Relaxed structures from a DFT study of Co(CH3NC(CH3)NCH2) adsorbed on Co/Si-terminated CoSi2(110)

They can include metastable forms and reference structures, such as a clean host or a free molecule. Learned potentials proposed many of the starting structures, and made any amorphous part.

A slab (C4Co31H8N2Si60), relaxed in rev-vdW-DF2 with the first 54 atoms held:
105
Lattice="11.3475 0 0 -3.7825 10.6985 0 0 0 25" pbc="T T F"
Co 0 0 6
Si 6.935 0.446 6
Si 9.456 1.337 6
Co 5.043 1.783 6
Si 0.63 2.229 6
Si 3.152 3.12 6
Co -1.261 3.566 6
Si 5.674 4.012 6
Si 8.195 4.904 6
Co 3.783 5.349 6
Si -0.63 5.795 6
Si 1.891 6.687 6
Co -2.522 7.132 6
Si 4.413 7.578 6
Si 6.935 8.47 6
Co 2.522 8.915 6
Si -1.891 9.361 6
Si 0.63 10.253 6
Si 1.261 0.446 7.891
Co 8.195 0.892 7.891
Si 3.783 1.337 7.891
Si 6.304 2.229 7.891
Co 1.891 2.675 7.891
Si 8.826 3.12 7.891
Si 0 4.012 7.891
Co 6.935 4.458 7.891
Si 2.522 4.904 7.891
Si 5.043 5.795 7.891
Co 0.63 6.241 7.891
Si 7.565 6.687 7.891
Si -1.261 7.578 7.891
Co 5.674 8.024 7.891
Si 1.261 8.47 7.891
Si 3.782 9.361 7.891
Co -0.63 9.807 7.891
Si 6.304 10.253 7.891
Co 0 0 9.783
Si 6.935 0.446 9.783
Si 9.456 1.337 9.783
Co 5.043 1.783 9.783
Si 0.63 2.229 9.783
Si 3.152 3.12 9.783
Co -1.261 3.566 9.783
Si 5.674 4.012 9.783
Si 8.195 4.904 9.783
Co 3.783 5.349 9.783
Si -0.63 5.795 9.783
Si 1.891 6.687 9.783
Co -2.522 7.132 9.783
Si 4.413 7.578 9.783
Si 6.935 8.47 9.783
Co 2.522 8.915 9.783
Si -1.891 9.361 9.783
Si 0.63 10.253 9.783
Si 6.254 2.211 11.636
Co 1.87 2.709 11.614
Co 0.601 6.221 11.595
Co 5.7 8.017 11.612
Co -0.608 9.814 11.624
Si 1.277 0.457 11.678
Si 3.748 1.345 11.674
Si 8.9 3.137 11.667
Si -0.045 4.003 11.748
Co 6.942 4.423 11.686
Si 2.516 4.928 11.7
Si 5.043 5.796 11.702
Si 7.575 6.683 11.689
Si -1.278 7.588 11.694
Si 1.239 8.437 11.662
Si 3.792 9.329 11.707
Si 6.323 10.239 11.692
Co 8.165 0.889 11.815
Co 0.059 0.024 13.549
Si 9.55 1.341 13.547
Co 5.027 1.767 13.476
Co 7.543 2.821 13.542
Si -0.643 5.835 13.534
Co 2.527 8.592 13.503
Si 6.785 0.195 13.617
Si 0.723 2.256 13.565
Si 3.12 3.164 13.571
Si 5.523 4.037 13.59
Si 8.17 5.021 13.589
Co 3.708 5.5 13.584
Co -2.539 7.179 13.566
Si 4.611 7.628 13.596
Si 6.927 8.511 13.566
Si -1.8 9.388 13.567
Si 0.646 10.137 13.598
Co 10.074 3.59 13.676
Si 1.629 6.505 13.68
N 8.451 1.661 15.06
C 7.582 0.508 15.358
N 9.931 3.3 15.65
H 4.365 10.352 15.769
H 6.766 0.782 16.046
C 9.081 2.408 16.065
H 0.359 4.281 16.127
C -0.633 4.115 16.57
H -1.108 5.103 16.692
C 8.722 2.101 17.482
H 7.631 2.178 17.607
H -0.501 3.648 17.556
H 9.001 1.065 17.733
H 9.198 2.781 18.192

A slab (C4Co31H8N2Si60), relaxed in rev-vdW-DF2 with the first 54 atoms held:
105
Lattice="11.3475 0 0 -3.7825 10.6985 0 0 0 25" pbc="T T F"
Co 0 0 6
Si 6.935 0.446 6
Si 9.456 1.337 6
Co 5.043 1.783 6
Si 0.63 2.229 6
Si 3.152 3.12 6
Co -1.261 3.566 6
Si 5.674 4.012 6
Si 8.195 4.904 6
Co 3.783 5.349 6
Si -0.63 5.795 6
Si 1.891 6.687 6
Co -2.522 7.132 6
Si 4.413 7.578 6
Si 6.935 8.47 6
Co 2.522 8.915 6
Si -1.891 9.361 6
Si 0.63 10.253 6
Si 1.261 0.446 7.891
Co 8.195 0.892 7.891
Si 3.783 1.337 7.891
Si 6.304 2.229 7.891
Co 1.891 2.675 7.891
Si 8.826 3.12 7.891
Si 0 4.012 7.891
Co 6.935 4.458 7.891
Si 2.522 4.904 7.891
Si 5.043 5.795 7.891
Co 0.63 6.241 7.891
Si 7.565 6.687 7.891
Si -1.261 7.578 7.891
Co 5.674 8.024 7.891
Si 1.261 8.47 7.891
Si 3.782 9.361 7.891
Co -0.63 9.807 7.891
Si 6.304 10.253 7.891
Co 0 0 9.783
Si 6.935 0.446 9.783
Si 9.456 1.337 9.783
Co 5.043 1.783 9.783
Si 0.63 2.229 9.783
Si 3.152 3.12 9.783
Co -1.261 3.566 9.783
Si 5.674 4.012 9.783
Si 8.195 4.904 9.783
Co 3.783 5.349 9.783
Si -0.63 5.795 9.783
Si 1.891 6.687 9.783
Co -2.522 7.132 9.783
Si 4.413 7.578 9.783
Si 6.935 8.47 9.783
Co 2.522 8.915 9.783
Si -1.891 9.361 9.783
Si 0.63 10.253 9.783
Co 8.191 0.895 11.64
Co 1.926 2.661 11.617
Si 5 5.805 11.623
Co 0.621 6.252 11.614
Si 7.612 6.698 11.634
Co -0.644 9.818 11.607
Si 1.247 0.452 11.709
Si 6.27 2.195 11.749
Si 8.843 3.114 11.694
Si 0.014 3.999 11.691
Si 2.498 4.9 11.669
Si -1.263 7.595 11.694
Co 5.699 7.999 11.694
Si 1.262 8.483 11.692
Si 3.782 9.351 11.683
Si 6.314 10.26 11.703
Si 3.836 1.336 11.767
Co 6.897 4.456 11.763
Si 7.011 0.417 13.526
Si 8.324 4.927 13.471
Co 3.764 5.363 13.478
Si 1.854 6.692 13.545
Co -2.521 7.141 13.537
Co -0.004 0.042 13.58
Si 9.444 1.347 13.557
Si 0.721 2.262 13.573
Si 3.098 3.122 13.567
Co -1.22 3.566 13.574
Si 5.566 3.925 13.572
Si -0.568 5.836 13.554
Co 6.285 6.314 13.617
Si 4.326 7.611 13.579
Si 6.97 8.544 13.603
Co 2.496 8.952 13.571
Si -1.855 9.386 13.571
Si 0.515 10.172 13.555
Co 5.07 1.676 13.758
N 6.073 4.097 15.271
C 6.309 5.53 15.507
N 5.377 1.968 15.69
H 7.264 5.715 16.022
H 5.485 5.983 16.081
C 5.819 3.117 16.17
H 1.937 10.696 16.348
H 4.038 0.55 16.47
C 5.085 0.864 16.599
C 6.048 3.398 17.627
H 5.248 1.123 17.653
H 6.441 4.412 17.757
H 6.772 2.687 18.05
H 5.114 3.311 18.201

A slab (C4Co31H8N2Si60), relaxed in rev-vdW-DF2 with the first 54 atoms held:
105
Lattice="11.3475 0 0 -3.7825 10.6985 0 0 0 25" pbc="T T F"
Co 0 0 6
Si 6.935 0.446 6
Si 9.456 1.337 6
Co 5.043 1.783 6
Si 0.63 2.229 6
Si 3.152 3.12 6
Co -1.261 3.566 6
Si 5.674 4.012 6
Si 8.195 4.904 6
Co 3.783 5.349 6
Si -0.63 5.795 6
Si 1.891 6.687 6
Co -2.522 7.132 6
Si 4.413 7.578 6
Si 6.935 8.47 6
Co 2.522 8.915 6
Si -1.891 9.361 6
Si 0.63 10.253 6
Si 1.261 0.446 7.891
Co 8.195 0.892 7.891
Si 3.783 1.337 7.891
Si 6.304 2.229 7.891
Co 1.891 2.675 7.891
Si 8.826 3.12 7.891
Si 0 4.012 7.891
Co 6.935 4.458 7.891
Si 2.522 4.904 7.891
Si 5.043 5.795 7.891
Co 0.63 6.241 7.891
Si 7.565 6.687 7.891
Si -1.261 7.578 7.891
Co 5.674 8.024 7.891
Si 1.261 8.47 7.891
Si 3.782 9.361 7.891
Co -0.63 9.807 7.891
Si 6.304 10.253 7.891
Co 0 0 9.783
Si 6.935 0.446 9.783
Si 9.456 1.337 9.783
Co 5.043 1.783 9.783
Si 0.63 2.229 9.783
Si 3.152 3.12 9.783
Co -1.261 3.566 9.783
Si 5.674 4.012 9.783
Si 8.195 4.904 9.783
Co 3.783 5.349 9.783
Si -0.63 5.795 9.783
Si 1.891 6.687 9.783
Co -2.522 7.132 9.783
Si 4.413 7.578 9.783
Si 6.935 8.47 9.783
Co 2.522 8.915 9.783
Si -1.891 9.361 9.783
Si 0.63 10.253 9.783
Co 8.155 0.895 11.618
Co 1.888 2.668 11.626
Co 6.96 4.46 11.603
Si -1.309 7.579 11.638
Co 5.68 8.015 11.611
Si 1.31 8.464 11.627
Si 1.236 0.45 11.705
Si 3.803 1.369 11.741
Si 6.268 2.245 11.733
Si 8.835 3.106 11.699
Si -0.01 4 11.7
Si 2.524 4.91 11.68
Si 5.047 5.782 11.696
Co 0.605 6.281 11.715
Si 7.564 6.679 11.69
Si 3.804 9.362 11.676
Si 6.287 10.265 11.692
Co -0.591 9.8 11.778
Si -0.705 5.695 13.54
Co 8.818 7.131 13.531
Si 4.455 7.558 13.549
Co 2.547 8.899 13.484
Si -2.034 9.344 13.481
Co 11.289 0.012 13.582
Si 6.94 0.479 13.568
Si 9.335 1.295 13.573
Si 0.658 2.23 13.574
Si 3.007 3.148 13.555
Co 10.083 3.502 13.569
Si 5.82 4.086 13.564
Si 8.168 4.873 13.57
Co 3.822 5.278 13.575
Si 2.018 6.658 13.559
Si 6.865 8.437 13.552
Si 0.751 10.31 13.567
Co 4.945 1.961 13.702
Co 0.03 7.919 13.687
N 0.202 10.56 15.23
C 4.212 1.28 15.48
N -0.056 8.324 15.632
H 3.317 1.765 15.902
H 5.08 1.464 16.139
C -0.025 9.554 16.108
H 0.269 6.34 16.231
H -1.374 6.938 16.551
C -0.305 7.219 16.554
H -0.005 7.459 17.584
C -0.249 9.9 17.551
H 3.471 0.289 17.669
H -1.179 9.449 17.923
H 0.578 9.535 18.178
